Relaxed structures from a DFT study of HBr adsorbed on diamond(100)-(2×1), with one H on each dimer atom

They can include metastable forms and reference structures, such as a clean host or a free molecule. Learned potentials proposed many of the starting structures, and made any amorphous part.

A slab (BrC128H33), relaxed in r2SCAN+rVV10 with the first 64 atoms held:
162
Lattice="10.0616 0 0 0 10.0616 0 0 0 25" pbc="T T F"
H 0 0.053 5.001
H 2.515 0.054 5
H 5.031 0.055 5
H 7.546 0.054 5
H 0 2.539 5.028
H 2.516 2.54 5.028
H 5.031 2.541 5.029
H 7.546 2.54 5.028
H 0 5.085 5
H 2.516 5.085 5
H 5.031 5.085 5.001
H 7.546 5.085 5
H 0 7.57 5.028
H 2.517 7.57 5.029
H 5.031 7.57 5.028
H 7.545 7.57 5.029
C 0 0.473 6.012
C 2.515 0.473 6.011
C 5.031 0.474 6.012
C 7.546 0.473 6.011
C 0 2.096 6.029
C 2.515 2.097 6.029
C 5.031 2.097 6.03
C 7.546 2.097 6.029
C 0 5.504 6.012
C 2.515 5.504 6.012
C 5.031 5.504 6.012
C 7.546 5.504 6.012
C 0 7.127 6.03
C 2.516 7.127 6.03
C 5.031 7.127 6.029
C 7.546 7.127 6.03
C 1.258 0.11 6.818
C 3.773 0.11 6.818
C 6.288 0.11 6.818
C 8.804 0.11 6.818
C 1.258 2.446 6.843
C 3.773 2.446 6.844
C 6.289 2.446 6.844
C 8.804 2.446 6.843
C 1.258 5.141 6.818
C 3.773 5.141 6.819
C 6.288 5.141 6.819
C 8.804 5.141 6.818
C 1.258 7.477 6.843
C 3.774 7.477 6.843
C 6.288 7.477 6.843
C 8.804 7.477 6.843
C 1.258 3.808 7.638
C 3.773 3.808 7.638
C 6.289 3.808 7.638
C 8.804 3.808 7.638
C 1.258 8.839 7.638
C 3.773 8.839 7.638
C 6.288 8.839 7.638
C 8.804 8.839 7.638
C 1.258 1.258 7.823
C 3.773 1.258 7.823
C 6.288 1.258 7.823
C 8.804 1.258 7.823
C 1.258 6.289 7.823
C 3.773 6.289 7.824
C 6.288 6.289 7.824
C 8.804 6.289 7.823
C 0 3.809 8.563
C 2.515 3.808 8.563
C 5.031 3.808 8.563
C 7.546 3.809 8.563
C 0 8.84 8.563
C 2.515 8.839 8.563
C 5.031 8.84 8.563
C 7.546 8.84 8.563
C 0 1.261 8.675
C 2.515 1.261 8.675
C 5.031 1.261 8.675
C 7.546 1.261 8.675
C 0 6.292 8.675
C 2.515 6.292 8.675
C 5.031 6.292 8.675
C 7.546 6.292 8.675
C 0 2.556 9.457
C 2.515 2.556 9.457
C 5.031 2.556 9.457
C 7.546 2.556 9.457
C 0 7.587 9.456
C 2.515 7.587 9.457
C 5.031 7.587 9.457
C 7.547 7.587 9.456
C 0 0.009 9.569
C 2.515 0.009 9.569
C 5.031 0.009 9.569
C 7.546 0.009 9.569
C 0 5.039 9.569
C 2.515 5.039 9.569
C 5.031 5.039 9.569
C 7.546 5.039 9.569
C 1.258 2.558 10.308
C 3.773 2.558 10.308
C 6.288 2.558 10.308
C 8.804 2.558 10.308
C 1.257 7.589 10.308
C 3.773 7.589 10.308
C 6.289 7.589 10.308
C 8.804 7.589 10.308
C 1.258 0.009 10.494
C 3.773 0.01 10.494
C 6.288 0.01 10.494
C 8.804 0.009 10.494
C 1.258 5.04 10.494
C 3.773 5.039 10.494
C 6.289 5.039 10.494
C 8.804 5.04 10.494
C 1.258 1.371 11.29
C 3.773 1.372 11.29
C 6.289 1.371 11.29
C 8.804 1.371 11.289
C 1.258 3.707 11.313
C 3.773 3.707 11.313
C 6.289 3.707 11.313
C 8.804 3.707 11.313
C 1.257 6.402 11.288
C 3.773 6.401 11.288
C 6.29 6.402 11.288
C 8.804 6.402 11.289
C 1.257 8.738 11.312
C 3.773 8.738 11.312
C 6.29 8.738 11.312
C 8.804 8.738 11.313
C 0 1.722 12.103
C 2.515 1.722 12.103
C 5.031 1.722 12.103
C 7.546 1.722 12.103
C 0 3.344 12.12
C 2.515 3.345 12.12
C 5.031 3.345 12.12
C 7.546 3.344 12.12
C 0 6.753 12.103
C 2.515 6.751 12.102
C 5.031 6.751 12.101
C 7.546 6.752 12.103
C 0 8.375 12.12
C 2.515 8.376 12.119
C 5.031 8.376 12.117
C 7.546 8.375 12.12
H 0 1.281 13.105
H 2.515 1.282 13.106
H 5.031 1.282 13.106
H 7.546 1.281 13.105
H 0 3.763 13.131
H 2.516 3.764 13.132
H 5.03 3.763 13.132
H 7.546 3.763 13.131
H 0.001 6.312 13.105
H 2.509 6.304 13.101
H 5.038 6.298 13.099
H 7.546 6.312 13.105
H 0.001 8.794 13.131
H 2.508 8.802 13.128
H 5.039 8.81 13.125
H 7.546 8.794 13.131
H 3.942 7.574 14.543
Br 3.748 7.43 15.945

A slab (BrC128H33), relaxed in r2SCAN+rVV10 with the first 64 atoms held:
162
Lattice="10.0616 0 0 0 10.0616 0 0 0 25" pbc="T T F"
H 0 0.053 5.001
H 2.515 0.054 5
H 5.031 0.055 5
H 7.546 0.054 5
H 0 2.539 5.028
H 2.516 2.54 5.028
H 5.031 2.541 5.029
H 7.546 2.54 5.028
H 0 5.085 5
H 2.516 5.085 5
H 5.031 5.085 5.001
H 7.546 5.085 5
H 0 7.57 5.028
H 2.517 7.57 5.029
H 5.031 7.57 5.028
H 7.545 7.57 5.029
C 0 0.473 6.012
C 2.515 0.473 6.011
C 5.031 0.474 6.012
C 7.546 0.473 6.011
C 0 2.096 6.029
C 2.515 2.097 6.029
C 5.031 2.097 6.03
C 7.546 2.097 6.029
C 0 5.504 6.012
C 2.515 5.504 6.012
C 5.031 5.504 6.012
C 7.546 5.504 6.012
C 0 7.127 6.03
C 2.516 7.127 6.03
C 5.031 7.127 6.029
C 7.546 7.127 6.03
C 1.258 0.11 6.818
C 3.773 0.11 6.818
C 6.288 0.11 6.818
C 8.804 0.11 6.818
C 1.258 2.446 6.843
C 3.773 2.446 6.844
C 6.289 2.446 6.844
C 8.804 2.446 6.843
C 1.258 5.141 6.818
C 3.773 5.141 6.819
C 6.288 5.141 6.819
C 8.804 5.141 6.818
C 1.258 7.477 6.843
C 3.774 7.477 6.843
C 6.288 7.477 6.843
C 8.804 7.477 6.843
C 1.258 3.808 7.638
C 3.773 3.808 7.638
C 6.289 3.808 7.638
C 8.804 3.808 7.638
C 1.258 8.839 7.638
C 3.773 8.839 7.638
C 6.288 8.839 7.638
C 8.804 8.839 7.638
C 1.258 1.258 7.823
C 3.773 1.258 7.823
C 6.288 1.258 7.823
C 8.804 1.258 7.823
C 1.258 6.289 7.823
C 3.773 6.289 7.824
C 6.288 6.289 7.824
C 8.804 6.289 7.823
C 0 3.808 8.563
C 2.515 3.809 8.563
C 5.031 3.808 8.563
C 7.546 3.809 8.563
C 0 8.84 8.563
C 2.515 8.839 8.563
C 5.031 8.84 8.563
C 7.546 8.84 8.563
C 0 1.261 8.675
C 2.515 1.261 8.675
C 5.031 1.261 8.675
C 7.546 1.261 8.675
C 0 6.292 8.675
C 2.515 6.292 8.675
C 5.031 6.292 8.675
C 7.546 6.292 8.675
C 0 2.556 9.457
C 2.515 2.556 9.457
C 5.031 2.556 9.457
C 7.546 2.556 9.457
C 0 7.587 9.456
C 2.516 7.587 9.457
C 5.03 7.587 9.457
C 7.546 7.587 9.457
C 0 0.009 9.568
C 2.516 0.009 9.569
C 5.031 0.009 9.569
C 7.546 0.009 9.569
C 0 5.039 9.569
C 2.515 5.039 9.569
C 5.031 5.039 9.569
C 7.546 5.039 9.569
C 1.258 2.558 10.308
C 3.773 2.558 10.308
C 6.288 2.558 10.308
C 8.804 2.558 10.308
C 1.258 7.589 10.308
C 3.773 7.589 10.309
C 6.288 7.589 10.308
C 8.804 7.589 10.308
C 1.258 0.009 10.494
C 3.773 0.009 10.494
C 6.288 0.009 10.494
C 8.804 0.01 10.494
C 1.258 5.039 10.494
C 3.773 5.04 10.494
C 6.288 5.039 10.494
C 8.804 5.039 10.494
C 1.258 1.371 11.289
C 3.773 1.371 11.29
C 6.288 1.371 11.289
C 8.804 1.371 11.29
C 1.258 3.707 11.313
C 3.773 3.707 11.313
C 6.288 3.707 11.313
C 8.804 3.707 11.313
C 1.258 6.401 11.289
C 3.773 6.402 11.289
C 6.288 6.401 11.289
C 8.804 6.401 11.289
C 1.259 8.738 11.312
C 3.773 8.738 11.313
C 6.287 8.738 11.312
C 8.804 8.739 11.313
C 0.001 1.722 12.102
C 2.515 1.721 12.103
C 5.031 1.721 12.103
C 7.546 1.722 12.103
C 0 3.344 12.12
C 2.515 3.344 12.12
C 5.031 3.344 12.12
C 7.546 3.344 12.12
C 0 6.751 12.102
C 2.515 6.752 12.103
C 5.031 6.752 12.103
C 7.546 6.751 12.102
C 0.001 8.373 12.116
C 2.515 8.375 12.12
C 5.031 8.375 12.12
C 7.545 8.374 12.116
H 0.003 1.287 13.107
H 2.514 1.281 13.105
H 5.032 1.281 13.106
H 7.543 1.286 13.107
H 0 3.761 13.132
H 2.515 3.763 13.131
H 5.031 3.763 13.131
H 7.547 3.761 13.132
H 0 6.312 13.105
H 2.515 6.311 13.105
H 5.031 6.312 13.105
H 7.546 6.312 13.105
H 0.014 8.793 13.129
H 2.515 8.795 13.131
H 5.032 8.795 13.131
H 7.533 8.793 13.129
H 8.841 9.551 14.622
Br 8.782 0.206 15.85

A slab (BrC128H33), relaxed in r2SCAN+rVV10 with the first 64 atoms held:
162
Lattice="10.0616 0 0 0 10.0616 0 0 0 25" pbc="T T F"
H 0 0.053 5.001
H 2.515 0.054 5
H 5.031 0.055 5
H 7.546 0.054 5
H 0 2.539 5.028
H 2.516 2.54 5.028
H 5.031 2.541 5.029
H 7.546 2.54 5.028
H 0 5.085 5
H 2.516 5.085 5
H 5.031 5.085 5.001
H 7.546 5.085 5
H 0 7.57 5.028
H 2.517 7.57 5.029
H 5.031 7.57 5.028
H 7.545 7.57 5.029
C 0 0.473 6.012
C 2.515 0.473 6.011
C 5.031 0.474 6.012
C 7.546 0.473 6.011
C 0 2.096 6.029
C 2.515 2.097 6.029
C 5.031 2.097 6.03
C 7.546 2.097 6.029
C 0 5.504 6.012
C 2.515 5.504 6.012
C 5.031 5.504 6.012
C 7.546 5.504 6.012
C 0 7.127 6.03
C 2.516 7.127 6.03
C 5.031 7.127 6.029
C 7.546 7.127 6.03
C 1.258 0.11 6.818
C 3.773 0.11 6.818
C 6.288 0.11 6.818
C 8.804 0.11 6.818
C 1.258 2.446 6.843
C 3.773 2.446 6.844
C 6.289 2.446 6.844
C 8.804 2.446 6.843
C 1.258 5.141 6.818
C 3.773 5.141 6.819
C 6.288 5.141 6.819
C 8.804 5.141 6.818
C 1.258 7.477 6.843
C 3.774 7.477 6.843
C 6.288 7.477 6.843
C 8.804 7.477 6.843
C 1.258 3.808 7.638
C 3.773 3.808 7.638
C 6.289 3.808 7.638
C 8.804 3.808 7.638
C 1.258 8.839 7.638
C 3.773 8.839 7.638
C 6.288 8.839 7.638
C 8.804 8.839 7.638
C 1.258 1.258 7.823
C 3.773 1.258 7.823
C 6.288 1.258 7.823
C 8.804 1.258 7.823
C 1.258 6.289 7.823
C 3.773 6.289 7.824
C 6.288 6.289 7.824
C 8.804 6.289 7.823
C 0 3.808 8.563
C 2.515 3.808 8.563
C 5.031 3.808 8.563
C 7.546 3.808 8.563
C 0 8.839 8.563
C 2.515 8.839 8.563
C 5.031 8.84 8.563
C 7.546 8.839 8.563
C 0 1.261 8.675
C 2.515 1.261 8.675
C 5.031 1.261 8.675
C 7.546 1.261 8.675
C 0 6.292 8.675
C 2.515 6.292 8.675
C 5.031 6.292 8.675
C 7.546 6.292 8.675
C 0 2.555 9.457
C 2.515 2.556 9.457
C 5.031 2.556 9.457
C 7.546 2.555 9.457
C 0 7.587 9.456
C 2.515 7.587 9.457
C 5.031 7.587 9.457
C 7.546 7.587 9.456
C 0 0.008 9.569
C 2.515 0.008 9.569
C 5.031 0.008 9.569
C 7.546 0.008 9.569
C 0 5.039 9.568
C 2.515 5.039 9.569
C 5.031 5.039 9.569
C 7.546 5.039 9.569
C 1.258 2.558 10.308
C 3.773 2.558 10.308
C 6.289 2.558 10.308
C 8.804 2.558 10.308
C 1.258 7.59 10.308
C 3.773 7.589 10.308
C 6.289 7.589 10.308
C 8.804 7.589 10.308
C 1.258 0.009 10.494
C 3.773 0.009 10.494
C 6.289 0.009 10.494
C 8.804 0.009 10.494
C 1.258 5.039 10.494
C 3.773 5.039 10.494
C 6.289 5.039 10.494
C 8.804 5.04 10.494
C 1.258 1.371 11.289
C 3.773 1.371 11.289
C 6.289 1.371 11.289
C 8.804 1.371 11.289
C 1.257 3.706 11.313
C 3.773 3.706 11.314
C 6.289 3.706 11.313
C 8.804 3.707 11.313
C 1.256 6.401 11.288
C 3.773 6.401 11.29
C 6.289 6.402 11.288
C 8.804 6.402 11.289
C 1.257 8.738 11.313
C 3.773 8.738 11.313
C 6.289 8.738 11.313
C 8.804 8.738 11.313
C 0 1.721 12.103
C 2.515 1.72 12.102
C 5.031 1.721 12.103
C 7.546 1.721 12.103
C 0 3.344 12.12
C 2.515 3.343 12.119
C 5.032 3.343 12.12
C 7.546 3.344 12.12
C 0 6.752 12.103
C 2.514 6.754 12.099
C 5.032 6.753 12.101
C 7.546 6.752 12.103
C 0 8.375 12.12
C 2.515 8.376 12.119
C 5.031 8.376 12.12
C 7.546 8.375 12.12
H 0 1.281 13.105
H 2.516 1.282 13.106
H 5.031 1.282 13.106
H 7.546 1.281 13.105
H 0.001 3.763 13.131
H 2.51 3.754 13.133
H 5.036 3.757 13.133
H 7.545 3.763 13.131
H 0 6.311 13.105
H 2.501 6.317 13.105
H 5.043 6.315 13.105
H 7.545 6.311 13.105
H 0 8.794 13.131
H 2.515 8.793 13.131
H 5.031 8.794 13.131
H 7.546 8.794 13.131
H 3.617 5.338 14.54
Br 3.856 4.925 15.88

A slab (BrC128H33), relaxed in r2SCAN+rVV10 with the first 64 atoms held:
162
Lattice="10.0616 0 0 0 10.0616 0 0 0 25" pbc="T T F"
H 0 0.053 5.001
H 2.515 0.054 5
H 5.031 0.055 5
H 7.546 0.054 5
H 0 2.539 5.028
H 2.516 2.54 5.028
H 5.031 2.541 5.029
H 7.546 2.54 5.028
H 0 5.085 5
H 2.516 5.085 5
H 5.031 5.085 5.001
H 7.546 5.085 5
H 0 7.57 5.028
H 2.517 7.57 5.029
H 5.031 7.57 5.028
H 7.545 7.57 5.029
C 0 0.473 6.012
C 2.515 0.473 6.011
C 5.031 0.474 6.012
C 7.546 0.473 6.011
C 0 2.096 6.029
C 2.515 2.097 6.029
C 5.031 2.097 6.03
C 7.546 2.097 6.029
C 0 5.504 6.012
C 2.515 5.504 6.012
C 5.031 5.504 6.012
C 7.546 5.504 6.012
C 0 7.127 6.03
C 2.516 7.127 6.03
C 5.031 7.127 6.029
C 7.546 7.127 6.03
C 1.258 0.11 6.818
C 3.773 0.11 6.818
C 6.288 0.11 6.818
C 8.804 0.11 6.818
C 1.258 2.446 6.843
C 3.773 2.446 6.844
C 6.289 2.446 6.844
C 8.804 2.446 6.843
C 1.258 5.141 6.818
C 3.773 5.141 6.819
C 6.288 5.141 6.819
C 8.804 5.141 6.818
C 1.258 7.477 6.843
C 3.774 7.477 6.843
C 6.288 7.477 6.843
C 8.804 7.477 6.843
C 1.258 3.808 7.638
C 3.773 3.808 7.638
C 6.289 3.808 7.638
C 8.804 3.808 7.638
C 1.258 8.839 7.638
C 3.773 8.839 7.638
C 6.288 8.839 7.638
C 8.804 8.839 7.638
C 1.258 1.258 7.823
C 3.773 1.258 7.823
C 6.288 1.258 7.823
C 8.804 1.258 7.823
C 1.258 6.289 7.823
C 3.773 6.289 7.824
C 6.288 6.289 7.824
C 8.804 6.289 7.823
C 0 3.808 8.563
C 2.515 3.808 8.563
C 5.031 3.808 8.563
C 7.546 3.808 8.563
C 0 8.839 8.563
C 2.515 8.839 8.563
C 5.031 8.84 8.563
C 7.546 8.839 8.563
C 0 1.261 8.675
C 2.515 1.261 8.675
C 5.031 1.261 8.675
C 7.546 1.261 8.675
C 0 6.292 8.675
C 2.515 6.292 8.675
C 5.031 6.292 8.675
C 7.546 6.292 8.675
C 0 2.556 9.457
C 2.515 2.556 9.457
C 5.031 2.556 9.457
C 7.546 2.556 9.457
C 0 7.587 9.456
C 2.515 7.587 9.457
C 5.031 7.587 9.457
C 7.546 7.587 9.457
C 0 0.008 9.569
C 2.515 0.008 9.569
C 5.031 0.009 9.569
C 7.546 0.009 9.569
C 0 5.039 9.569
C 2.515 5.039 9.569
C 5.031 5.039 9.569
C 7.546 5.039 9.569
C 1.258 2.558 10.308
C 3.773 2.558 10.308
C 6.288 2.558 10.308
C 8.804 2.558 10.308
C 1.258 7.589 10.308
C 3.773 7.589 10.308
C 6.288 7.589 10.308
C 8.804 7.589 10.308
C 1.258 0.009 10.494
C 3.773 0.009 10.494
C 6.288 0.01 10.494
C 8.804 0.009 10.494
C 1.258 5.04 10.494
C 3.773 5.039 10.494
C 6.289 5.039 10.494
C 8.804 5.039 10.494
C 1.258 1.371 11.29
C 3.773 1.371 11.289
C 6.289 1.371 11.29
C 8.804 1.371 11.289
C 1.258 3.707 11.313
C 3.773 3.707 11.313
C 6.289 3.707 11.313
C 8.804 3.707 11.313
C 1.258 6.402 11.289
C 3.773 6.401 11.289
C 6.289 6.401 11.289
C 8.804 6.401 11.289
C 1.258 8.738 11.313
C 3.772 8.738 11.312
C 6.289 8.739 11.313
C 8.805 8.738 11.312
C 0 1.721 12.103
C 2.515 1.721 12.103
C 5.03 1.722 12.102
C 7.547 1.722 12.103
C 0 3.344 12.12
C 2.515 3.344 12.12
C 5.031 3.344 12.12
C 7.546 3.344 12.12
C 0 6.752 12.103
C 2.515 6.752 12.103
C 5.031 6.751 12.102
C 7.546 6.751 12.102
C 0 8.375 12.12
C 2.515 8.375 12.12
C 5.03 8.373 12.115
C 7.547 8.374 12.117
H 2.516 1.281 13.105
H 5.027 1.287 13.107
H 7.549 1.286 13.107
H 10.061 1.281 13.105
H 0 3.763 13.131
H 2.515 3.763 13.131
H 5.031 3.761 13.132
H 7.546 3.761 13.132
H 0 6.311 13.105
H 2.515 6.311 13.105
H 5.03 6.312 13.105
H 7.547 6.312 13.105
H -0.001 8.795 13.131
H 2.516 8.795 13.131
H 5.016 8.792 13.129
H 7.559 8.793 13.13
H 6.182 9.578 14.608
Br 6.284 0.186 15.859
